Relaxed crystal structures

Ni6CdSnN2 (Fm-3m), relaxed in r2SCAN:
{"group": "Fm-3m", "cell": {"a": 7.669}, "sites": [["Cd", "4a", 0, 0, 0], ["Sn", "4b", 0.5, 0.5, 0.5], ["N", "8c", 0.25, 0.25, 0.25], ["Ni", "24d", 0, 0.25, 0.25]]}

MgNi6SnN2 (Fm-3m), relaxed in r2SCAN:
{"group": "Fm-3m", "cell": {"a": 7.632}, "sites": [["Mg", "4a", 0, 0, 0], ["Sn", "4b", 0.5, 0.5, 0.5], ["N", "8c", 0.25, 0.25, 0.25], ["Ni", "24d", 0, 0.25, 0.25]]}

Ni6TlInN2 (Fm-3m), relaxed in r2SCAN:
{"group": "Fm-3m", "cell": {"a": 7.711}, "sites": [["In", "4a", 0, 0, 0], ["Tl", "4b", 0.5, 0.5, 0.5], ["N", "8c", 0.25, 0.25, 0.25], ["Ni", "24d", 0, 0.25, 0.25]]}

MgNi18In4SnN6 (C2/m), relaxed in r2SCAN:
{"group": "C2/m", "cell": {"a": 10.838, "b": 7.659, "c": 8.566, "beta": 108.45}, "sites": [["Mg", "2a", 0, 0, 0], ["Sn", "2b", 0, 0.5, 0], ["In", "4i", 0.1652, 0, 0.6673], ["In", "4i", 0.3316, 0, 0.3327], ["N", "4e", 0.25, 0.25, 0], ["N", "8j", 0.4168, 0.2514, 0.6672], ["Ni", "4i", 0.2508, 0, -0.0003], ["Ni", "4i", 0.417, 0, 0.6682], ["Ni", "4i", 0.0833, 0, 0.3333], ["Ni", "8j", 0.0829, 0.2521, 0.8349], ["Ni", "4f", 0.25, 0.25, 0.5], ["Ni", "8j", 0.1655, 0.2517, 0.1653], ["Ni", "4h", 0, 0.2514, 0.5]]}

Ni9CdInSnN3 (P3m1), relaxed in r2SCAN:
{"group": "P3m1", "cell": {"a": 5.429, "c": 6.631}, "sites": [["Cd", "1a", 0, 0, 0], ["In", "1b", "1/3", "2/3", 0.3241], ["Sn", "1c", "2/3", "1/3", 0.6662], ["N", "1a", 0, 0, 0.4956], ["N", "1b", "1/3", "2/3", 0.8324], ["N", "1c", "2/3", "1/3", 0.1623], ["Ni", "3d", 0.5012, 0.4988, -0.0057], ["Ni", "3d", 0.8308, 0.1692, 0.3355], ["Ni", "3d", 0.168, 0.832, 0.6605]]}

Ni9CdInSnN3 (Amm2), relaxed in r2SCAN:
{"group": "Amm2", "cell": {"a": 3.839, "b": 5.433, "c": 16.24}, "sites": [["Cd", "2a", 0, 0, 0], ["In", "2a", 0, 0, 0.3357], ["Sn", "2a", 0, 0, 0.6666], ["Ni", "2a", 0, 0, 0.1692], ["Ni", "2a", 0, 0, 0.5027], ["Ni", "2a", 0, 0, 0.8304], ["N", "2b", 0.5, 0, 0.1664], ["N", "2b", 0.5, 0, 0.4998], ["N", "2b", 0.5, 0, 0.8361], ["Ni", "4e", 0.5, 0.2555, 0.0859], ["Ni", "4e", 0.5, 0.2471, 0.4165], ["Ni", "4e", 0.5, 0.2476, 0.7499]]}

Ni9CdInSnN3 (R3m), relaxed in r2SCAN:
{"group": "R3m", "cell": {"a": 5.473, "c": 20.159}, "sites": [["Cd", "3a", 0, 0, 0], ["In", "3a", 0, 0, 0.2189], ["Sn", "3a", 0, 0, 0.7846], ["N", "3a", 0, 0, 0.5001], ["N", "3a", 0, 0, 0.3785], ["N", "3a", 0, 0, 0.6202], ["Ni", "9b", 0.5031, 0.4969, 0.0023], ["Ni", "9b", 0.1726, 0.8274, 0.1105], ["Ni", "9b", 0.8266, 0.1734, 0.8902]]}
